Relaxed crystal structures

K2HgSiTe4 (I-42m), relaxed in r2SCAN+rVV10:
{"group": "I-42m", "cell": {"a": 8.492, "c": 7.213}, "sites": [["K", "4c", 0, 0.5, 0], ["Hg", "2a", 0, 0, 0], ["Si", "2b", 0, 0, 0.5], ["Te", "8i", 0.1677, 0.1677, 0.2838]]}

Si (P41212), relaxed in r2SCAN+rVV10:
{"group": "P4_12_12", "cell": {"a": 8.859, "c": 5.225}, "sites": [["Si", "4a", 0.2014, 0.2014, 0], ["Si", "8b", 0.0246, 0.1507, 0.3293], ["Si", "8b", 0.1391, 0.4313, 0.8002]]}

GeSi8 (P21/m), relaxed in r2SCAN+rVV10:
{"group": "P2_1/m", "cell": {"a": 6.62, "b": 3.853, "c": 14.849, "beta": 98.49}, "sites": [["Ge", "2e", 0.1143, 0.25, -0.0023], ["Si", "2e", 0.2941, 0.25, 0.1495], ["Si", "2e", 0.8098, 0.75, 0.1557], ["Si", "2e", 0.9892, 0.25, 0.2142], ["Si", "2e", 0.4817, 0.75, 0.198], ["Si", "2e", 0.0422, 0.25, 0.3728], ["Si", "2e", 0.5373, 0.75, 0.3602], ["Si", "2e", 0.2298, 0.75, 0.4222], ["Si", "2e", 0.717, 0.25, 0.4176]]}

GeSi5 (Pbam), relaxed in r2SCAN+rVV10:
{"group": "Pbam", "cell": {"a": 11.745, "b": 11.08, "c": 3.862}, "sites": [["Si", "4g", 0.0918, 0.0407, 0], ["Si", "4h", 0.1945, -0.0141, 0.5], ["Si", "4h", 0.3487, 0.1217, 0.5], ["Si", "4g", 0.46, 0.0984, 0], ["Ge", "4g", 0.6146, 0.2401, 0], ["Si", "4h", 0.7318, 0.2081, 0.5]]}

Si (Pbam), relaxed in r2SCAN+rVV10:
{"group": "Pbam", "cell": {"a": 11.69, "b": 11.021, "c": 3.837}, "sites": [["Si", "4g", 0.0917, 0.0432, 0], ["Si", "4h", 0.1958, -0.0127, 0.5], ["Si", "4h", 0.3499, 0.1239, 0.5], ["Si", "4g", 0.4623, 0.1004, 0], ["Si", "4g", 0.6155, 0.2399, 0], ["Si", "4h", 0.7296, 0.2074, 0.5]]}

GeSi2 (Pbam), relaxed in r2SCAN+rVV10:
{"group": "Pbam", "cell": {"a": 11.854, "b": 11.121, "c": 3.89}, "sites": [["Si", "4g", 0.0922, 0.0382, 0], ["Si", "4h", 0.1938, -0.0161, 0.5], ["Si", "4h", 0.344, 0.1221, 0.5], ["Ge", "4g", 0.4574, 0.1011, 0], ["Ge", "4g", 0.615, 0.243, 0], ["Si", "4h", 0.7294, 0.2082, 0.5]]}

GeSi7 (Pbam), relaxed in r2SCAN+rVV10:
{"group": "Pbam", "cell": {"a": 12.705, "b": 13.451, "c": 3.856}, "sites": [["Si", "4g", 0.0899, 0.002, 0], ["Si", "4g", 0.1658, 0.1624, 0], ["Si", "4g", 0.0231, 0.2768, 0], ["Si", "4g", 0.0739, 0.446, 0], ["Si", "4h", 0.0806, -0.248, 0.5], ["Ge", "4h", 0.1509, -0.0834, 0.5], ["Si", "4h", 0.3266, -0.0213, 0.5], ["Si", "4h", 0.2727, 0.1479, 0.5]]}

Si (Pbam), relaxed in r2SCAN+rVV10:
{"group": "Pbam", "cell": {"a": 12.67, "b": 13.38, "c": 3.84}, "sites": [["Si", "4g", 0.0906, 0.0005, 0], ["Si", "4g", 0.1654, 0.1622, 0], ["Si", "4g", 0.0219, 0.2758, 0], ["Si", "4g", 0.0738, 0.4454, 0], ["Si", "4h", 0.0821, -0.2453, 0.5], ["Si", "4h", 0.1508, -0.0819, 0.5], ["Si", "4h", 0.3251, -0.0227, 0.5], ["Si", "4h", 0.2725, 0.1481, 0.5]]}

GeSi9 (C2221), relaxed in r2SCAN+rVV10:
{"group": "C222_1", "cell": {"a": 12.554, "b": 12.576, "c": 5.249}, "sites": [["Ge", "4a", 0.2031, 0, 0], ["Si", "4b", 0, 0.7009, 0.25], ["Si", "8c", 0.0866, 0.0635, 0.3323], ["Si", "8c", 0.4376, 0.0875, 0.5785], ["Si", "8c", 0.2864, 0.1482, 0.795], ["Si", "8c", 0.3543, 0.285, 0.0497]]}

GeSi8 (P21), relaxed in r2SCAN+rVV10:
{"group": "P2_1", "cell": {"a": 8.738, "b": 5.342, "c": 16.212, "beta": 102.5}, "sites": [["Si", "2a", 0.862, 0.3123, 0.029], ["Si", "2a", 0.3603, 0.5641, 0.0211], ["Si", "2a", 0.0866, 0.065, 0.0812], ["Si", "2a", 0.5768, 0.8111, 0.0861], ["Si", "2a", 0.797, 0.557, 0.1371], ["Si", "2a", 0.3121, 0.3185, 0.131], ["Si", "2a", 0.0189, 0.8, 0.1844], ["Si", "2a", 0.5277, 0.0681, 0.1967], ["Si", "2a", 0.7572, 0.3043, 0.2507], ["Si", "2a", 0.2445, 0.5683, 0.2359], ["Si", "2a", 0.9794, 0.0442, 0.2966], ["Si", "2a", 0.4042, 0.9025, 0.3005], ["Ge", "2a", 0.2335, 0.2351, 0.3342], ["Ge", "2a", 0.7517, 0.4904, 0.3855], ["Si", "2a", 0.9412, 0.826, 0.4155], ["Si", "2a", 0.845, 0.1615, 0.4864], ["Si", "2a", 0.3476, 0.4458, 0.463], ["Si", "2a", 0.5354, 0.6985, 0.4223]]}

GeSi7 (P21), relaxed in r2SCAN+rVV10:
{"group": "P2_1", "cell": {"a": 8.714, "b": 5.371, "c": 21.114, "beta": 94.75}, "sites": [["Si", "2a", 0.853, 0.812, 0.021], ["Si", "2a", 0.3534, 0.0631, 0.0209], ["Si", "2a", 0.0612, 0.5623, 0.0611], ["Si", "2a", 0.5642, 0.3108, 0.0603], ["Si", "2a", 0.268, 0.8141, 0.1021], ["Si", "2a", 0.7696, 0.0602, 0.1037], ["Si", "2a", 0.978, 0.3092, 0.1433], ["Si", "2a", 0.4784, 0.5662, 0.1401], ["Si", "2a", 0.1885, 0.0644, 0.1848], ["Si", "2a", 0.6816, 0.8115, 0.1862], ["Si", "2a", 0.8884, 0.5582, 0.2243], ["Si", "2a", 0.4016, 0.3185, 0.2219], ["Si", "2a", 0.0977, 0.7978, 0.2622], ["Si", "2a", 0.6005, 0.0641, 0.2694], ["Ge", "2a", 0.8188, 0.3039, 0.3113], ["Si", "2a", 0.3096, 0.5649, 0.3014], ["Si", "2a", 0.0317, 0.038, 0.3472], ["Si", "2a", 0.4543, 0.8991, 0.3489], ["Ge", "2a", 0.2758, 0.2317, 0.3751], ["Ge", "2a", 0.78, 0.4903, 0.415], ["Si", "2a", 0.9623, 0.8245, 0.4366], ["Si", "2a", 0.8485, 0.1596, 0.4898], ["Si", "2a", 0.3571, 0.4443, 0.472], ["Si", "2a", 0.5541, 0.6992, 0.4414]]}

GeSi6 (C2), relaxed in HSEsol:
{"group": "C2", "cell": {"a": 37.147, "b": 5.344, "c": 8.703, "beta": 98.07}, "sites": [["Si", "2a", 0, 0.562, 0], ["Si", "2b", 0, 0.3097, 0.5], ["Si", "4c", 0.0226, 0.8133, 0.2134], ["Si", "4c", 0.0244, 0.0607, 0.7131], ["Si", "4c", 0.0468, 0.3093, 0.9274], ["Si", "4c", 0.0453, 0.5654, 0.4268], ["Si", "4c", 0.0699, 0.0638, 0.1444], ["Si", "4c", 0.0713, 0.8106, 0.637], ["Si", "4c", 0.093, 0.5577, 0.8493], ["Si", "4c", 0.0918, 0.3175, 0.3616], ["Si", "4c", 0.1143, 0.7974, 0.0643], ["Si", "4c", 0.1187, 0.0638, 0.5676], ["Ge", "4c", 0.1426, 0.3029, 0.7921], ["Si", "4c", 0.137, 0.564, 0.2806], ["Si", "4c", 0.1629, 0.037, 0.01], ["Si", "4c", 0.1639, 0.8985, 0.4321], ["Ge", "4c", 0.1789, 0.23, 0.2576], ["Ge", "4c", 0.2016, 0.4886, 0.7678], ["Si", "4c", 0.2139, 0.8225, 0.9531], ["Si", "4c", 0.2442, 0.1578, 0.8472], ["Si", "4c", 0.2341, 0.4425, 0.353], ["Si", "4c", 0.2165, 0.6974, 0.5456]]}
